Relaxed point defects in Ag2HgSiSe4 (Pmn21)

Each is one defect in a periodic cell, named by the atoms that it adds and removes. Nearby atoms may have rearranged, and its site needn't be the most stable one. Unless it was free, the lattice is the bulk crystal's, which may come from another functional.

One Ag vacancy (Ag15Hg8Se32Si8), relaxed in r2SCAN:
63
Lattice="8.0967 7.3356 -6.9516 8.0967 -7.3356 -6.9516 -8.0967 -7.3356 -6.9516" pbc="T T T"
Se 9.937 -4.895 -18.251
Se 6.249 -4.872 -18.181
Si 8.1 -6.031 -17.446
Se 8.373 -5.842 -15.189
Se 2.223 -9.774 -14.763
Se 4.084 -6.459 -14.753
Se 5.91 -2.471 -14.665
Se 2.21 -2.428 -14.721
Se 10.36 -2.58 -14.633
Hg 8.223 -1.085 -14.091
Si 4.06 -8.617 -14.001
Si 4.066 -1.272 -13.99
Si 12.132 -1.291 -13.993
Ag 2.163 -12.323 -13.894
Ag 6.207 -5.1 -13.903
Ag 2.079 -4.976 -13.855
Se 4.013 -8.727 -11.705
Se 4.035 -1.312 -11.695
Se 12.13 -1.342 -11.689
Se 9.84 -4.934 -11.485
Se 0.049 -8.196 -11.299
Se -1.873 -4.92 -11.26
Se 6.227 -4.893 -11.265
Se 8.142 -0.851 -11.323
Se -0.022 -0.845 -11.284
Se 1.827 -4.875 -11.237
Se 6.213 2.409 -11.228
Se 9.919 2.47 -11.232
Hg 4.037 -6.331 -10.554
Si -0.019 -6.048 -10.516
Si 8.09 -6.035 -10.529
Hg 12.131 1.042 -10.522
Si 8.084 1.278 -10.514
Ag 10.058 -2.512 -10.446
Ag -1.99 -2.389 -10.385
Ag 1.967 -2.326 -10.353
Ag 6.146 -2.323 -10.44
Ag -1.904 -9.668 -10.31
Ag 1.966 -9.742 -10.267
Hg 3.993 1.016 -10.326
Se -0.026 -5.986 -8.22
Se 8.115 -5.933 -8.233
Se 8.074 1.378 -8.217
Se -4.017 -6.497 -7.908
Se 4.045 -6.48 -7.831
Se -2.165 -2.412 -7.755
Se 5.885 -2.43 -7.811
Se 2.18 -2.44 -7.742
Se 3.828 0.892 -7.687
Se 5.903 4.886 -7.741
Hg 8.098 -1.026 -7.068
Hg -0.009 -0.839 -7.07
Hg 8.095 6.351 -7.052
Si 4.039 -1.276 -7.048
Ag -2.118 -4.967 -6.89
Ag 2.068 -4.988 -6.898
Ag 6.011 -4.966 -6.897
Ag 5.921 2.283 -6.94
Se 4.109 -1.399 -4.75
Se -0.041 -0.859 -4.343
Hg 3.87 1.051 -3.709
Ag -1.995 -2.385 -3.41
Ag 1.978 -2.295 -3.438
